Relaxed crystal structures

LuSeF (P63/mmc), relaxed in r2SCAN:
{"group": "P6_3/mmc", "cell": {"a": 4.007, "c": 17.413}, "sites": [["Lu", "2a", 0, 0, 0], ["Lu", "2c", "1/3", "2/3", 0.25], ["Se", "4f", "1/3", "2/3", 0.089], ["F", "2b", 0, 0, 0.25], ["F", "2d", "1/3", "2/3", 0.75]]}

LuSF (P4/nmm), relaxed in r2SCANh:
{"group": "P4/nmm", "origin": 2, "cell": {"a": 3.687, "c": 6.754}, "sites": [["Lu", "2c", 0.25, 0.25, 0.2277], ["S", "2c", 0.25, 0.25, 0.6445], ["F", "2a", 0.75, 0.25, 0]]}

LuSeF (P4/nmm), relaxed in r2SCAN:
{"group": "P4/nmm", "origin": 2, "cell": {"a": 3.785, "c": 7.036}, "sites": [["Lu", "2c", 0.25, 0.25, 0.2156], ["Se", "2c", 0.25, 0.25, 0.6447], ["F", "2a", 0.75, 0.25, 0]]}
